Crystal record: CsInCuSe2 (Cmme)

This crystal was modelled from CsAuZnSe2 (Cmme; itself a constructed crystal) by replacing Au by In, then replacing Zn by Cu.

The geometry is from r2SCAN (our DFT code, 500 eV cutoff) under symmetry constraints. Single-point runs followed with the hybrid HSE06 (our DFT code). Values from PBEsol (GPAW) and LDA+SOC (our DFT code) follow a separate relaxation.

Computing times, on virtual CPUs of a shared AMD EPYC server
Method | k-points | One run
r2SCAN (our DFT code) | 6×6×5 | 2.1 min on 1 CPU
r2SCAN (VASP) | 6×6×5 | not given
PBEsol (GPAW) | 6×6×5 | not given
LDA+SOC (our DFT code) | 6×6×5 | 97 s on 2 CPUs
r2SCAN+SOC (our DFT code) | 6×6×5 | 92 s on 4 CPUs
HSE06 (our DFT code) | 6×6×5 | 62 s on 12 CPUs
HSEsol+SOC (our DFT code) | 4×4×3 | 4 min on 12 CPUs
One run is the wall time to compute the 10-atom cell from scratch, at fixed geometry with those k-points, plus any analysis of its bands, orbitals and charges, which differs between methods.

A machine-learned potential finds that this structure, once disturbed, distorts and gains at least 145 meV per atom. HSE06 tends to make a metal's bands too wide and its moments too large, so a GGA is often nearer to measurement. The density of states is a broadened average over interpolated bands, and can be 20% or more from the value at the Fermi level itself.

The crystal is orthorhombic (Cmme). Its primitive cell in extended XYZ format, in Å:
10
Lattice="2.8893 -7.5293 0 2.8893 7.5293 0 0 0 7.1325" pbc="T T T"
Cu 4.334 0 0
Cu 1.445 0 0
Se 2.889 1.485 5.809
Se 2.889 -1.485 1.323
Se 2.889 6.044 5.809
Se 2.889 -6.044 1.323
Cs 2.889 3.765 1.672
Cs 2.889 -3.765 5.46
In 2.889 0 3.566
In 0 0 3.566

Method | Formation energy (eV/atom) | Volume per atom (Å³) | Density of states at E_F (states/eV per atom)
r2SCAN | −0.544 | 31.03 | 0.60
HSE06 | n/a | n/a | 0.44
PBEsol | −0.411 | 29.71 | 0.62
LDA+SOC | −0.417 | 28.14 | 0.60

It has no band gap in r2SCAN. It has none in HSE06 either. The machine-learned potential MACE-MPA-0 disagrees on the volume per atom, giving 33.42 Å³.

At 0 K, the machine-learned potential MACE-MPA-0 finds it unstable, with imaginary vibration at the zone centre (down to 41i cm⁻¹).